Relaxed structures: Cmce Ba2PdF6(100) on P4mm BaTiO3(100)

2 cells of Ba2PdF6(100) on 5 of BaTiO3(100), with [011] along [02-1]; the film is strained by +4.0% and +2.4% in the plane and −3.4% along its normal. The learned potential PET-MAD placed the film on the substrate, for up to three pairs of terminations. DFT then relaxed up to 6 Å on each side of the interface, with the rest of the substrate held and the rest of the film rigid, and the same atoms of each slab alone.

The interface (49 Ba, 72 F, 75 O, 12 Pd and 25 Ti atoms), relaxed in r2SCAN+rVV10:
233
Lattice="-7.9523 4.0379 0 -3.9762 -8.0758 0 0 0 57.6" pbc="T T F"
Ba -3.967 -8.055 7.117
O -5.971 -6.108 7.072
Ba -7.943 -4.018 7.117
Ba -3.967 -4.018 7.117
O -9.947 -2.07 7.072
O -5.971 -2.07 7.072
O -1.995 -2.07 7.072
Ba -7.943 0.02 7.117
Ba -3.966 0.02 7.117
O -5.971 1.968 7.072
O -3.985 -6.096 8.982
Ti -5.949 -6.001 8.964
O -9.943 -4.107 8.975
O -5.966 -4.107 8.975
O -7.961 -2.058 8.982
O -3.985 -2.058 8.982
Ti -9.925 -1.964 8.964
Ti -5.949 -1.964 8.964
Ti -1.972 -1.964 8.964
O -9.943 -0.069 8.975
O -5.966 -0.069 8.975
O -1.99 -0.069 8.975
O -7.961 1.98 8.982
O -3.985 1.98 8.982
Ti -5.949 2.074 8.964
Ba -3.973 -8.062 11.022
O -5.966 -6.103 11.012
Ba -7.949 -4.024 11.022
Ba -3.973 -4.024 11.022
O -9.943 -2.065 11.012
O -5.966 -2.065 11.012
O -1.99 -2.065 11.012
Ba -7.949 0.014 11.022
Ba -3.973 0.014 11.022
O -5.966 1.973 11.012
O -3.976 -6.101 12.982
Ti -5.964 -5.989 12.982
O -9.94 -4.123 12.982
O -5.964 -4.123 12.982
O -7.952 -2.064 12.982
O -3.976 -2.063 12.982
Ti -9.94 -1.951 12.982
Ti -5.964 -1.951 12.982
Ti -1.988 -1.951 12.982
O -9.94 -0.085 12.982
O -5.964 -0.085 12.982
O -1.988 -0.085 12.982
O -7.952 1.974 12.982
O -3.976 1.974 12.982
Ti -5.964 2.087 12.982
Ba -3.976 -8.063 14.97
O -5.964 -6.101 14.97
Ba -7.952 -4.025 14.97
Ba -3.976 -4.025 14.97
O -9.94 -2.064 14.97
O -5.964 -2.063 14.97
O -1.988 -2.063 14.97
Ba -7.952 0.013 14.97
Ba -3.976 0.013 14.97
O -5.964 1.974 14.97
O -3.976 -6.101 16.958
Ti -5.964 -5.989 16.958
O -9.94 -4.123 16.958
O -5.964 -4.123 16.958
O -7.952 -2.064 16.958
O -3.976 -2.063 16.958
Ti -9.94 -1.951 16.958
Ti -5.964 -1.951 16.958
Ti -1.988 -1.951 16.958
O -9.94 -0.085 16.958
O -5.964 -0.085 16.958
O -1.988 -0.085 16.958
O -7.952 1.974 16.958
O -3.976 1.974 16.958
Ti -5.964 2.087 16.958
Ba -3.976 -8.063 18.947
O -5.964 -6.101 18.947
Ba -7.952 -4.025 18.947
Ba -3.976 -4.025 18.947
O -9.94 -2.064 18.947
O -5.964 -2.063 18.947
O -1.988 -2.063 18.947
Ba -7.952 0.013 18.947
Ba -3.976 0.013 18.947
O -5.964 1.974 18.947
O -4.004 -6.107 20.936
Ti -5.911 -5.973 20.929
O -9.959 -4.139 20.941
O -5.975 -4.127 20.932
O -7.982 -2.075 20.923
O -4.023 -2.07 20.934
Ti -9.891 -1.941 20.937
Ti -5.917 -1.938 20.877
Ti -1.931 -1.934 20.939
O -9.952 -0.101 20.937
O -5.981 -0.1 20.919
O -2.002 -0.091 20.939
O -7.986 1.967 20.937
O -4.006 1.971 20.936
Ti -5.918 2.099 20.94
O -5.943 -6.089 22.919
O -9.919 -2.081 22.934
O -1.993 -2.079 22.907
O -5.993 -2.045 22.915
O -5.961 1.944 22.93
Ba -3.988 -8.06 23.001
Ba -7.984 -4.03 22.955
Ba -3.958 -4.031 22.958
Ba -7.955 0.016 22.965
Ba -3.983 0.034 22.959
Ti -6.003 -2.01 24.748
O -3.922 -6.091 24.933
Ti -6.029 -5.93 24.852
O -9.888 -4.155 24.926
O -5.954 -4.113 24.904
O -3.949 -2.085 24.909
Ti -10.05 -1.918 24.893
Ti -2.081 -1.935 24.864
O -9.861 -0.116 24.876
O -2.016 -0.126 24.877
O -7.888 1.92 24.91
O -3.907 1.972 24.886
Ti -6.048 2.132 24.898
O -7.823 -2.139 25.048
O -5.905 -0.208 25.071
F -6.083 -6.104 26.806
F -2.03 -2.096 26.801
F -9.792 -2.042 26.821
F -5.796 1.831 26.81
Ba -3.805 -0.11 27.138
Ba -8.072 0.241 27.168
Ba -8.057 -4.105 27.298
F -5.463 -3.687 28.229
Ba -3.974 -5.931 28.3
F -10.299 -3.953 28.71
F -7.67 -1.894 28.678
F -1.672 0.199 28.819
F -3.928 1.842 28.961
F -9.958 -0.357 29.072
F -4.928 -1.104 29.225
F -7.482 1.561 29.225
Pd -4.866 -2.916 29.97
Pd -8.632 -1.199 30.271
Pd -2.752 0.953 30.274
Pd -6.738 3.003 30.293
F -4.795 -4.782 30.716
F -9.973 -3.633 31.445
F -7.258 -1.943 31.471
F -1.494 0.212 31.588
F -4.25 -2.177 31.704
F -3.881 1.572 31.746
F -9.633 -0.583 31.845
F -7.162 1.956 31.903
Ba -3.753 -6.163 32.817
Ba -7.728 -4.145 32.819
Ba -1.764 -2.126 32.819
Ba -5.741 -0.106 32.817
F -5.726 -5.204 34.293
F -2.777 -4.091 34.288
F -9.735 -3.083 34.294
F -6.72 -2.175 34.289
F -3.771 -1.064 34.294
F -0.756 -0.156 34.289
F -7.714 0.852 34.293
F -4.765 1.966 34.288
Ba -4.747 -3.133 35.766
Ba -8.723 -1.114 35.763
Ba -2.759 0.905 35.763
Ba -6.735 2.924 35.766
F -4.375 -7.427 37.021
F -3.126 -4.892 37.028
F -6.471 -4.785 37.023
F -8.984 -3.501 37.023
F -3.02 -1.482 37.023
F -6.363 -1.37 37.021
F -5.114 1.165 37.028
F -8.459 1.272 37.023
Pd -3.751 -6.162 38.41
Pd -7.728 -4.144 38.41
Pd -1.764 -2.125 38.41
Pd -5.739 -0.106 38.41
F -4.379 -7.433 39.792
F -3.13 -4.897 39.799
F -6.472 -4.788 39.797
F -8.983 -3.505 39.8
F -3.019 -1.486 39.8
F -6.367 -1.376 39.792
F -5.119 1.16 39.799
F -8.46 1.269 39.797
Ba -4.747 -3.135 41.055
Ba -8.722 -1.116 41.057
Ba -2.758 0.903 41.057
Ba -6.735 2.922 41.055
F -5.726 -5.204 42.527
F -2.777 -4.092 42.532
F -9.735 -3.082 42.527
F -6.72 -2.176 42.531
F -3.771 -1.063 42.527
F -0.755 -0.157 42.531
F -7.714 0.853 42.527
F -4.765 1.965 42.532
Ba -3.753 -6.161 44.004
Ba -7.729 -4.142 44.001
Ba -1.765 -2.123 44.001
Ba -5.741 -0.104 44.004
F -5.369 -4.399 45.26
F -10.084 -3.882 45.266
F -4.12 -1.863 45.266
F -7.465 -1.756 45.261
F -9.978 -0.473 45.262
F -1.501 0.263 45.261
F -4.014 1.546 45.262
F -7.357 1.658 45.26
Pd -4.743 -3.136 46.63
Pd -6.731 2.921 46.63
Pd -8.722 -1.115 46.662
Pd -2.757 0.904 46.662
F -5.362 -4.402 47.999
F -10.092 -3.891 48.004
F -4.128 -1.872 48.004
F -7.434 -1.774 48.046
F -10.009 -0.46 48.046
F -1.47 0.245 48.046
F -4.045 1.559 48.046
F -7.35 1.655 47.999
Ba -3.753 -6.164 49.322
Ba -7.726 -4.145 49.317
Ba -1.762 -2.126 49.317
Ba -5.741 -0.107 49.322
F -5.841 -5.36 50.478
F -9.611 -2.935 50.474
F -3.647 -0.916 50.474
F -7.829 0.697 50.478

The strained slab of Cmce Ba2PdF6(100) alone (24 Ba, 72 F and 12 Pd atoms), relaxed in r2SCAN+rVV10:
108
Lattice="-7.9523 4.0379 0 -3.9762 -8.0758 0 0 0 38.4" pbc="T T F"
F -6.077 -0.154 7.173
F -6.143 -5.168 7.491
F -9.516 -2.004 7.501
F -2.895 -2.771 7.605
Ba -8.472 0.349 7.804
Ba -7.928 -3.855 8.576
Ba -4.223 -0.863 8.594
Ba -3.971 -5.647 8.674
F -5.269 -3.264 9.348
F -1.755 0.393 9.35
F -7.449 -1.453 9.522
F -10.38 -3.704 9.583
F -7.546 1.847 9.579
F -4.09 1.765 9.67
F -9.971 -0.244 9.922
Pd -2.77 0.995 10.934
Pd -6.84 3.022 10.965
Pd -8.609 -1.06 11.088
F -4.697 -1.19 11.235
F -4.774 -5.144 11.294
Pd -4.806 -3.167 11.277
F -1.491 0.194 12.219
F -7.295 -1.904 12.283
F -10.05 -3.856 12.352
F -7.308 1.699 12.37
F -3.85 1.555 12.485
F -9.704 -0.617 12.644
F -4.434 -3.105 13.188
Ba -3.749 -6.163 13.614
Ba -7.725 -4.144 13.617
Ba -1.76 -2.125 13.617
Ba -5.737 -0.106 13.614
F -5.722 -5.204 15.091
F -2.773 -4.091 15.086
F -9.732 -3.083 15.092
F -6.716 -2.175 15.086
F -3.768 -1.064 15.092
F -0.752 -0.156 15.086
F -7.71 0.853 15.091
F -4.762 1.966 15.086
Ba -4.744 -3.133 16.563
Ba -8.72 -1.114 16.56
Ba -2.756 0.905 16.56
Ba -6.732 2.924 16.563
F -4.372 -7.427 17.819
F -3.123 -4.891 17.826
F -6.468 -4.785 17.82
F -8.981 -3.501 17.821
F -3.016 -1.482 17.821
F -6.36 -1.37 17.819
F -5.111 1.165 17.826
F -8.456 1.272 17.82
Pd -3.748 -6.162 19.207
Pd -7.725 -4.144 19.208
Pd -1.76 -2.125 19.208
Pd -5.736 -0.105 19.207
F -4.376 -7.433 20.589
F -3.127 -4.897 20.596
F -6.468 -4.788 20.595
F -8.98 -3.504 20.598
F -3.016 -1.486 20.598
F -6.364 -1.376 20.589
F -5.115 1.16 20.596
F -8.456 1.269 20.595
Ba -4.743 -3.135 21.853
Ba -8.719 -1.116 21.855
Ba -2.754 0.903 21.855
Ba -6.731 2.922 21.853
F -5.722 -5.204 23.325
F -2.773 -4.092 23.33
F -9.732 -3.081 23.324
F -6.716 -2.176 23.329
F -3.768 -1.062 23.324
F -0.752 -0.157 23.329
F -7.711 0.853 23.325
F -4.762 1.965 23.33
Ba -3.75 -6.161 24.802
Ba -7.726 -4.142 24.799
Ba -1.762 -2.123 24.799
Ba -5.738 -0.104 24.802
F -5.365 -4.398 26.057
F -10.081 -3.882 26.064
F -4.117 -1.863 26.064
F -7.462 -1.756 26.058
F -9.975 -0.472 26.059
F -1.498 0.263 26.058
F -4.01 1.547 26.059
F -7.354 1.658 26.057
Pd -4.739 -3.136 27.428
Pd -6.727 2.921 27.428
Pd -8.718 -1.115 27.459
Pd -2.754 0.904 27.459
F -5.358 -4.402 28.797
F -10.089 -3.891 28.802
F -4.124 -1.872 28.802
F -7.43 -1.774 28.844
F -10.005 -0.46 28.843
F -1.466 0.245 28.844
F -4.041 1.559 28.843
F -7.346 1.655 28.797
Ba -3.75 -6.164 30.119
Ba -7.723 -4.145 30.115
Ba -1.759 -2.126 30.115
Ba -5.738 -0.107 30.119
F -5.838 -5.36 31.276
F -9.608 -2.935 31.271
F -3.643 -0.916 31.271
F -7.826 0.697 31.276

The interface (49 Ba, 72 F, 75 O, 12 Pd and 25 Ti atoms), relaxed in r2SCAN+rVV10:
233
Lattice="-7.9523 4.0379 0 -3.9762 -8.0758 0 0 0 57.6" pbc="T T F"
O -3.88 -6.147 6.825
O -9.894 -4.188 6.847
O -5.917 -4.189 6.847
O -7.856 -2.109 6.825
O -3.88 -2.109 6.825
O -9.893 -0.151 6.847
O -5.917 -0.151 6.847
O -1.941 -0.151 6.847
O -7.856 1.929 6.825
O -3.88 1.929 6.825
Ti -6.04 -5.98 6.958
Ti -10.016 -1.942 6.958
Ti -6.04 -1.942 6.958
Ti -2.064 -1.942 6.958
Ti -6.04 2.096 6.958
O -5.942 -6.109 8.838
Ba -7.971 -4.029 8.758
Ba -3.995 -4.029 8.758
O -9.918 -2.072 8.838
O -5.942 -2.072 8.838
O -1.966 -2.072 8.838
Ba -7.971 0.009 8.758
Ba -3.995 0.009 8.758
Ba -0.019 0.009 8.758
O -5.942 1.966 8.838
O -3.928 -6.114 10.825
Ti -6.033 -5.975 10.843
O -9.921 -4.141 10.828
O -5.945 -4.141 10.828
O -7.904 -2.076 10.825
O -3.928 -2.076 10.825
Ti -10.009 -1.937 10.843
Ti -6.033 -1.937 10.843
Ti -2.057 -1.937 10.843
O -9.921 -0.103 10.828
O -5.945 -0.103 10.828
O -1.969 -0.103 10.828
O -7.904 1.962 10.825
O -3.928 1.962 10.825
Ti -6.033 2.101 10.843
Ba -3.976 -8.063 12.811
O -5.964 -6.101 12.811
Ba -7.952 -4.025 12.811
Ba -3.976 -4.025 12.811
O -9.94 -2.064 12.811
O -5.964 -2.063 12.811
O -1.988 -2.063 12.811
Ba -7.952 0.013 12.811
Ba -3.976 0.013 12.811
O -5.964 1.974 12.811
O -3.976 -6.101 14.799
Ti -5.964 -5.989 14.799
O -9.94 -4.123 14.799
O -5.964 -4.123 14.799
O -7.952 -2.064 14.799
O -3.976 -2.063 14.799
Ti -9.94 -1.951 14.799
Ti -5.964 -1.951 14.799
Ti -1.988 -1.951 14.799
O -9.94 -0.085 14.799
O -5.964 -0.085 14.799
O -1.988 -0.085 14.799
O -7.952 1.974 14.799
O -3.976 1.974 14.799
Ti -5.964 2.087 14.799
Ba -3.976 -8.063 16.787
O -5.964 -6.101 16.787
Ba -7.952 -4.025 16.787
Ba -3.976 -4.025 16.787
O -9.94 -2.064 16.787
O -5.964 -2.063 16.787
O -1.988 -2.063 16.787
Ba -7.952 0.013 16.787
Ba -3.976 0.013 16.787
O -5.964 1.974 16.787
O -3.976 -6.101 18.775
Ti -5.964 -5.989 18.775
O -9.94 -4.123 18.775
O -5.964 -4.123 18.775
O -7.952 -2.064 18.775
O -3.976 -2.063 18.775
Ti -9.94 -1.951 18.775
Ti -5.964 -1.951 18.775
Ti -1.988 -1.951 18.775
O -9.94 -0.085 18.775
O -5.964 -0.085 18.775
O -1.988 -0.085 18.775
O -7.952 1.974 18.775
O -3.976 1.974 18.775
Ti -5.964 2.087 18.775
Ba -3.98 -8.055 20.746
O -5.978 -6.1 20.731
Ba -3.973 -4.029 20.74
O -9.937 -2.079 20.747
O -5.973 -2.055 20.733
O -1.973 -2.069 20.722
Ba -7.951 0 20.743
Ba -3.97 0.006 20.746
Ba -7.941 -4.023 20.75
O -5.963 1.986 20.793
O -5.978 -4.103 22.747
O -3.981 -2.055 22.724
O -1.979 -0.062 22.74
O -3.977 -6.085 22.754
Ti -5.945 -5.997 22.81
O -9.943 -4.124 22.818
O -7.963 -2.061 22.776
Ti -9.925 -1.964 22.807
Ti -5.942 -1.982 22.804
Ti -1.969 -1.953 22.787
O -9.921 -0.08 22.752
O -5.984 -0.061 22.8
O -7.934 1.97 22.777
O -4.013 1.974 22.798
Ti -5.952 2.073 22.77
Ba -3.937 -4.022 24.631
O -1.978 -2.065 24.635
Ba -7.95 -0.002 24.622
Ba -3.972 -0.013 24.633
Ba -3.989 -8.058 24.668
O -5.966 -6.088 24.674
Ba -7.938 -4.013 24.686
O -5.942 -2.085 24.678
O -9.935 -2.023 24.729
O -6.012 1.974 24.907
F -3.519 -4.015 27.188
F -7.92 -3.107 27.204
F -4.204 0.349 27.17
F -8.023 3.599 27.262
Ba -6.119 1.915 27.594
Ba -9.709 -1.575 28.107
Ba -5.612 -3.26 28.307
F -6.61 -0.655 28.419
Ba -2.181 0.149 28.511
F -4.391 -6.013 28.766
F -8.989 0.956 28.811
F -7.314 -5.374 28.885
F -9.838 -4.045 29.17
F -3.562 -1.914 29.26
Pd -8.362 -4.554 30.376
Pd -2.082 -2.539 30.404
Pd -6.401 -0.568 30.408
F -4.751 0.549 30.38
F -8.077 -1.653 30.476
Pd -4.373 -6.11 30.746
F -4.309 -4.136 30.651
F -0.726 0.001 30.874
F -6.931 -5.044 31.64
F -8.562 0.934 31.57
F -9.379 -3.793 31.889
F -3.054 -1.911 32.012
F -6.227 -0.594 32.37
F -4.273 -6.118 32.693
Ba -5.329 -3.288 32.947
Ba -9.305 -1.269 32.949
Ba -3.341 0.75 32.949
Ba -7.317 2.769 32.947
F -6.308 -5.357 34.419
F -3.36 -4.245 34.424
F -10.318 -3.235 34.419
F -7.302 -2.329 34.423
F -4.354 -1.216 34.419
F -1.338 -0.31 34.423
F -8.296 0.7 34.419
F -5.348 1.812 34.424
Ba -4.336 -6.314 35.896
Ba -8.312 -4.295 35.893
Ba -2.348 -2.276 35.893
Ba -6.324 -0.258 35.896
F -2.608 -4.664 37.154
F -5.952 -4.552 37.151
F -10.667 -4.035 37.158
F -4.703 -2.016 37.158
F -8.048 -1.909 37.153
F -2.084 0.109 37.153
F -4.596 1.393 37.154
F -7.94 1.505 37.151
Pd -5.328 -3.287 38.54
Pd -9.305 -1.269 38.541
Pd -3.341 0.75 38.541
Pd -7.316 2.77 38.54
F -2.608 -4.667 39.93
F -5.956 -4.558 39.922
F -10.671 -4.04 39.929
F -4.707 -2.021 39.929
F -8.048 -1.912 39.927
F -2.084 0.106 39.927
F -4.596 1.39 39.93
F -7.944 1.499 39.922
Ba -4.335 -6.316 41.185
Ba -8.311 -4.298 41.187
Ba -2.346 -2.279 41.187
Ba -6.323 -0.259 41.185
F -6.308 -5.357 42.661
F -3.36 -4.244 42.657
F -10.318 -3.236 42.663
F -7.303 -2.328 42.657
F -4.354 -1.217 42.663
F -1.338 -0.309 42.657
F -8.296 0.699 42.661
F -5.348 1.813 42.657
Ba -5.33 -3.286 44.134
Ba -9.306 -1.267 44.131
Ba -3.342 0.752 44.131
Ba -7.318 2.771 44.134
F -3.709 -5.045 45.397
F -7.054 -4.938 45.391
F -9.567 -3.654 45.392
F -3.602 -1.635 45.392
F -6.946 -1.523 45.39
F -0.981 0.496 45.39
F -5.697 1.012 45.397
F -9.042 1.119 45.391
Pd -4.331 -6.317 46.76
Pd -8.31 -4.297 46.792
Pd -2.346 -2.278 46.792
Pd -6.319 -0.26 46.76
F -3.716 -5.054 48.134
F -6.938 -1.527 48.129
F -0.974 0.492 48.129
F -5.704 1.003 48.134
F -7.023 -4.956 48.176
F -9.598 -3.642 48.176
F -3.633 -1.623 48.176
F -9.011 1.101 48.176
Ba -9.303 -1.27 49.448
Ba -3.339 0.749 49.448
Ba -5.33 -3.288 49.452
Ba -7.318 2.769 49.452
F -3.236 -4.098 50.604
F -7.418 -2.485 50.608
F -1.454 -0.466 50.608
F -5.224 1.959 50.604
